Relaxed structures: F-43m BeSe(110) on P42/mnm TiO2(110)

3 cells of BeSe(110) on 3 of TiO2(110), with [1-1-2] along [1-10]; the film is strained by +2.8% and −0.6% in the plane and −0.4% along its normal. The learned potential PET-MAD placed the film on the substrate, for up to three pairs of terminations. DFT then relaxed up to 6 Å on each side of the interface, with the rest of the substrate held and the rest of the film rigid, and the same atoms of each slab alone.

The interface (30 Be, 72 O, 30 Se and 36 Ti atoms), relaxed in r2SCAN+rVV10:
168
Lattice="0 6.4877 0 -8.8722 0 0 0 0 50.4" pbc="T T F"
O -8.862 6.484 6.872
O -5.905 6.484 6.872
O -2.947 6.484 6.872
Ti -7.375 0.003 7.934
Ti -4.418 0.003 7.934
Ti -1.461 0.003 7.934
O -7.389 2.026 8
O -4.431 2.026 8
O -1.474 2.026 8
O -7.388 4.46 8.006
O -4.43 4.46 8.006
O -1.473 4.46 8.006
Ti -8.869 3.245 8.328
Ti -5.911 3.245 8.328
Ti -2.954 3.245 8.328
O -5.915 0.003 9.411
O -2.957 0.003 9.411
O 0 0.003 9.411
O -5.915 3.242 10.125
O -2.957 3.242 10.125
O 0 3.242 10.125
Ti -8.861 6.487 11.263
Ti -5.903 6.487 11.263
Ti -2.946 6.487 11.263
O -7.394 1.298 11.372
O -4.436 1.298 11.372
O -1.479 1.298 11.372
O -7.394 5.187 11.372
O -4.437 5.187 11.372
O -1.48 5.187 11.372
Ti -7.394 3.243 11.483
Ti -4.437 3.243 11.483
Ti -1.479 3.243 11.483
O -5.915 3.244 12.659
O -2.957 3.244 12.659
O 0 3.244 12.659
O -5.915 0 13.363
O -2.957 0 13.363
O 0 0 13.363
Ti -7.394 0 14.633
Ti -4.436 0 14.633
Ti -1.479 0 14.633
O -7.394 1.974 14.633
O -4.436 1.974 14.633
O -1.479 1.974 14.633
Ti -5.915 3.244 14.633
Ti -2.957 3.244 14.633
Ti 0 3.244 14.633
O -7.394 4.514 14.633
O -4.436 4.514 14.633
O -1.479 4.514 14.633
O -5.915 0 15.903
O -2.957 0 15.903
O 0 0 15.903
O -5.915 3.244 16.607
O -2.957 3.244 16.607
O 0 3.244 16.607
Ti -5.915 0 17.877
Ti -2.957 0 17.877
Ti 0 0 17.877
O -7.394 1.27 17.877
O -4.436 1.27 17.877
O -1.479 1.27 17.877
Ti -7.394 3.244 17.877
Ti -4.436 3.244 17.877
Ti -1.479 3.244 17.877
O -7.394 5.218 17.877
O -4.436 5.218 17.877
O -1.479 5.218 17.877
O -5.915 3.244 19.147
O -2.957 3.244 19.147
O 0 3.244 19.147
O -5.915 0 19.851
O -2.957 0 19.851
O 0 0 19.851
Ti -7.41 0.001 21.038
Ti -4.418 6.474 21.038
Ti -1.475 0.003 21.106
O -4.437 1.963 21.145
Ti -5.924 3.232 21.115
Ti -2.957 3.232 21.085
Ti 0 3.263 21.118
O -7.389 4.52 21.134
O -1.486 4.521 21.142
O -7.406 1.968 21.153
O -1.47 1.965 21.154
O -4.439 4.515 21.157
O -5.912 0.007 22.377
O -8.855 6.461 22.421
O -2.971 6.485 22.436
O -2.945 3.24 23.135
O -5.959 3.239 23.178
O -8.866 3.292 23.194
Ti -5.909 0.02 24.154
Ti -2.952 0.07 24.269
Ti -4.416 3.284 24.274
Ti -8.859 6.441 24.264
O -1.46 1.261 24.397
O -7.369 1.232 24.495
O -4.449 1.294 24.478
Ti -7.465 3.222 24.469
Ti -1.478 3.276 24.47
O -7.34 5.203 24.473
O -4.473 5.287 24.517
O -1.471 5.258 24.506
O -3.002 3.491 25.641
O -0.074 2.963 25.819
O -5.906 3.21 25.779
Be -0.367 1.983 27.038
Be -3.175 3.367 27.15
Se -8.476 6.202 27.151
Se -2.546 1.299 27.288
Se -5.449 3.9 27.38
Be -6.488 5.845 27.675
Be -0.322 4.974 28.948
Se -8.483 2.821 29.003
Se -2.533 4.747 28.963
Be -3.189 0.405 29.085
Se -5.463 0.581 29.081
Be -6.314 2.678 29.08
Be -0.314 1.659 30.807
Be -3.229 3.741 30.816
Se -5.483 3.811 30.824
Se -8.474 5.993 30.823
Se -2.532 1.595 30.861
Be -6.26 5.953 30.866
Be -3.269 0.54 32.642
Se -5.497 0.552 32.642
Se -8.454 2.714 32.642
Be -6.226 2.703 32.642
Se -2.539 4.877 32.642
Be -0.311 4.865 32.642
Se -2.539 1.633 34.458
Be -0.311 1.621 34.458
Se -5.497 3.796 34.458
Be -3.269 3.784 34.458
Be -6.226 5.947 34.458
Se -8.454 5.958 34.458
Be -3.269 0.54 36.274
Se -5.497 0.552 36.274
Se -8.454 2.714 36.274
Be -6.226 2.703 36.274
Se -2.539 4.877 36.274
Be -0.311 4.865 36.274
Se -2.539 1.633 38.09
Be -0.311 1.621 38.09
Se -5.497 3.796 38.09
Be -3.269 3.784 38.09
Be -6.226 5.947 38.09
Se -8.454 5.958 38.09
Se -5.501 0.544 39.9
Be -3.271 0.535 39.882
Se -8.459 2.707 39.9
Be -6.229 2.698 39.882
Se -2.544 4.869 39.9
Be -0.314 4.86 39.882
Se -2.537 1.639 41.706
Se -5.495 3.801 41.706
Se -8.452 5.964 41.706
Be -0.309 1.631 41.759
Be -3.266 3.794 41.759
Be -6.223 5.957 41.759
Be -3.479 0.233 43.073
Be -6.437 2.395 43.073
Be -0.522 4.558 43.073
Se -5.543 0.499 43.614
Se -8.501 2.661 43.614
Se -2.586 4.824 43.614

The strained slab of F-43m BeSe(110) alone (30 Be and 30 Se atoms), relaxed in r2SCAN+rVV10:
60
Lattice="0 6.4877 0 -8.8722 0 0 0 0 30.24" pbc="T T F"
Se -2.583 1.558 6.872
Se -5.54 3.72 6.872
Se -8.497 5.884 6.872
Be -0.518 1.294 7.414
Be -3.475 3.455 7.415
Be -6.432 5.618 7.416
Be -3.266 0.528 8.727
Be -6.222 2.691 8.727
Be -0.306 4.853 8.726
Se -5.493 0.536 8.782
Se -8.45 2.698 8.781
Se -2.534 4.861 8.781
Se -2.543 1.607 10.584
Be -0.312 1.598 10.605
Se -5.499 3.769 10.585
Be -3.268 3.76 10.605
Se -8.457 5.931 10.584
Be -6.227 5.923 10.605
Se -5.493 0.532 12.396
Be -3.265 0.521 12.396
Se -8.451 2.695 12.396
Be -6.223 2.683 12.396
Be -0.308 4.846 12.396
Se -2.536 4.858 12.396
Se -2.536 1.614 14.212
Be -0.308 1.602 14.212
Se -5.493 3.776 14.212
Be -3.265 3.765 14.212
Se -8.451 5.939 14.212
Be -6.223 5.927 14.212
Se -5.493 0.532 16.028
Be -3.265 0.521 16.028
Se -8.451 2.695 16.028
Be -6.223 2.683 16.028
Be -0.308 4.846 16.028
Se -2.536 4.858 16.028
Se -2.536 1.614 17.844
Be -0.308 1.602 17.844
Se -5.493 3.776 17.844
Be -3.265 3.765 17.844
Se -8.451 5.939 17.844
Be -6.223 5.927 17.844
Be -3.268 0.516 19.636
Be -6.225 2.678 19.636
Be -0.31 4.841 19.636
Se -5.498 0.525 19.654
Se -8.455 2.688 19.654
Se -2.54 4.85 19.654
Se -2.534 1.619 21.46
Be -0.305 1.612 21.513
Se -5.491 3.782 21.46
Be -3.263 3.775 21.513
Se -8.449 5.945 21.46
Be -6.22 5.937 21.513
Be -3.476 0.213 22.827
Be -6.433 2.376 22.827
Be -0.518 4.538 22.827
Se -5.54 0.479 23.368
Se -8.497 2.642 23.368
Se -2.582 4.804 23.368
